Relaxed structures from a DFT study of gaseous MoCl4(PMe3)2; name: tetrachlorobis(trimethylphosphine)molybdenum

They can include metastable forms and fragments. An ion may have rearranged or come apart. Learned potentials proposed many of the starting structures.

The neutral form of MoCl4(PMe3)2 (6 C, 4 Cl, 18 H, 1 Mo and 2 P atoms, triplet), relaxed in ωB97X-D3(BJ):
31
pbc="F F F"
Mo 0.109 0.069 -0.002
Cl 1.845 0.501 -1.49
Cl -0.941 -1.26 -1.617
Cl -1.606 -0.406 1.517
Cl 1.133 1.435 1.58
C 0.317 -3.47 0.743
P 1.273 -1.946 0.943
C 2.892 -2.306 0.215
C 1.573 -1.825 2.724
H 0.178 -3.669 -0.328
H -0.674 -3.323 1.195
H 0.826 -4.32 1.222
H 3.344 -3.199 0.673
H 2.77 -2.46 -0.866
H 3.549 -1.437 0.36
H 2.241 -0.975 2.919
H 0.615 -1.63 3.227
H 2.019 -2.753 3.113
C -3.015 1.66 -0.912
P -1.232 1.972 -0.943
C -0.86 2.317 -2.681
C -1.019 3.554 -0.089
H -3.568 2.487 -1.381
H -3.339 1.533 0.13
H -3.216 0.722 -1.449
H -0.996 1.391 -3.257
H 0.192 2.622 -2.768
H -1.516 3.106 -3.076
H -1.292 3.427 0.968
H -1.64 4.34 -0.544
H 0.041 3.842 -0.13

The cation of MoCl4(PMe3)2 (6 C, 4 Cl, 18 H, 1 Mo and 2 P atoms, charge +1, doublet), relaxed in ωB97X-D3(BJ):
31
pbc="F F F"
Mo 0.444 -0.118 -0.779
Cl 2.557 -0.634 -1.505
Cl 0.027 -0.059 -3.032
Cl -1.516 -1.194 -0.377
Cl 1.263 1.265 0.827
C 1.043 -3.455 0.159
P 1.181 -1.817 0.901
C 2.869 -1.673 1.515
C 0.159 -1.809 2.391
H 1.706 -3.513 -0.715
H 0.008 -3.644 -0.154
H 1.345 -4.213 0.897
H 2.999 -2.399 2.331
H 3.587 -1.886 0.715
H 3.046 -0.66 1.897
H 0.238 -0.828 2.879
H -0.89 -2.015 2.149
H 0.533 -2.582 3.078
C -2.55 1.591 -2.072
P -1.14 1.807 -0.97
C -0.235 3.244 -1.575
C -1.876 2.259 0.617
H -3.215 2.459 -1.95
H -3.095 0.674 -1.812
H -2.215 1.526 -3.113
H 0.172 3.023 -2.571
H 0.588 3.491 -0.891
H -0.92 4.102 -1.644
H -2.458 1.41 1.002
H -2.551 3.114 0.461
H -1.104 2.535 1.344

The anion of MoCl4(PMe3)2 (6 C, 4 Cl, 18 H, 1 Mo and 2 P atoms, charge -1, quartet), relaxed in ωB97X-D3(BJ):
31
pbc="F F F"
Mo 0.102 0.064 -0.005
Cl 1.887 0.53 -1.578
Cl -1.034 -1.282 -1.689
Cl -1.65 -0.467 1.603
Cl 1.198 1.465 1.642
C 0.375 -3.49 0.669
P 1.275 -1.934 0.925
C 2.935 -2.264 0.263
C 1.524 -1.872 2.722
H 0.256 -3.652 -0.411
H -0.63 -3.368 1.099
H 0.891 -4.345 1.135
H 3.392 -3.156 0.721
H 2.856 -2.39 -0.826
H 3.56 -1.378 0.444
H 2.141 -0.994 2.957
H 0.54 -1.723 3.19
H 1.996 -2.792 3.101
C -3.026 1.712 -0.809
P -1.232 1.963 -0.925
C -0.954 2.268 -2.693
C -0.958 3.582 -0.147
H -3.587 2.542 -1.267
H -3.296 1.6 0.25
H -3.262 0.763 -1.314
H -1.151 1.328 -3.228
H 0.105 2.52 -2.84
H -1.602 3.073 -3.075
H -1.179 3.493 0.926
H -1.58 4.37 -0.602
H 0.108 3.834 -0.24
